Relaxed point defects in Cu7Ag (Pmmm)

Each is one defect in a periodic cell, named by the atoms that it adds and removes. Nearby atoms may have rearranged, and its site needn't be the most stable one. Unless it was free, the lattice is the bulk crystal's, which may come from another functional.

One interstitial Cu atom (Ag8Cu57), relaxed in r2SCAN with the lattice free:
65
Lattice="-5.2161 -7.0816 0 5.216 0 -10.8793 20.8642 0 -21.7585" pbc="T T T"
Cu 19.478 -5.325 -29.009
Cu 22.238 -1.691 -28.892
Ag 18.326 -3.664 -27.182
Ag 20.867 -2.919 -27.182
Ag 20.867 -0.001 -27.182
Cu 16.939 -5.325 -25.544
Cu 19.495 -1.691 -25.473
Cu 15.651 -7.076 -24.282
Cu 15.651 -3.574 -24.282
Cu 18.266 -3.552 -24.246
Cu 18.251 -0.016 -24.246
Cu 14.341 -5.325 -23.027
Cu 16.96 -5.325 -23.027
Cu 16.95 -1.786 -22.996
Cu 19.567 -1.782 -22.996
Cu 13.042 -3.552 -21.743
Cu 15.651 -3.55 -21.749
Cu 15.651 -0.018 -21.737
Cu 18.259 -0.016 -21.743
Cu 11.744 -5.325 -20.459
Cu 14.363 -5.325 -20.536
Cu 14.351 -1.782 -20.49
Cu 16.95 -1.782 -20.49
Cu 10.434 -7.076 -19.203
Cu 13.05 -3.552 -19.239
Cu 15.651 -3.52 -19.173
Cu 18.267 -0.016 -19.239
Cu 11.806 -1.877 -18.013
Cu 14.279 -1.691 -18.013
Cu 9.146 -5.325 -17.941
Cu 11.723 -5.325 -17.941
Ag 7.759 -6.985 -16.303
Ag 7.759 -3.664 -16.303
Ag 10.434 -3.567 -16.303
Ag 10.434 -0.649 -16.303
Cu 9.146 -5.325 -14.665
Cu 9.063 -1.877 -14.594
Cu 11.806 -1.877 -14.594
Cu 6.607 -5.325 -14.476
Cu 7.818 -3.552 -13.367
Cu 5.218 -3.52 -13.433
Cu 7.834 -0.016 -13.367
Cu 10.434 -0.048 -13.433
Cu 3.931 -5.325 -12.07
Cu 6.506 -5.325 -12.07
Cu 6.518 -1.782 -12.116
Cu 9.135 -1.786 -12.116
Cu 2.61 -3.552 -10.864
Cu 5.218 -3.55 -10.857
Cu 5.218 -0.018 -10.87
Cu 7.826 -0.016 -10.864
Cu 1.29 -5.325 -9.657
Cu 3.908 -5.325 -9.579
Cu 3.919 -1.786 -9.611
Cu 6.518 -1.786 -9.611
Cu 2.602 -3.552 -8.36
Cu 7.819 -0.016 -8.36
Cu 5.218 -3.574 -8.324
Cu 5.218 -0.048 -8.294
Cu 1.391 -5.325 -7.251
Cu 3.847 -1.877 -7.133
Ag -2.538 -6.985 -5.424
Cu 0.002 -5.325 -5.424
Cu 1.374 -1.691 -3.714
Cu -1.386 -5.325 -3.597
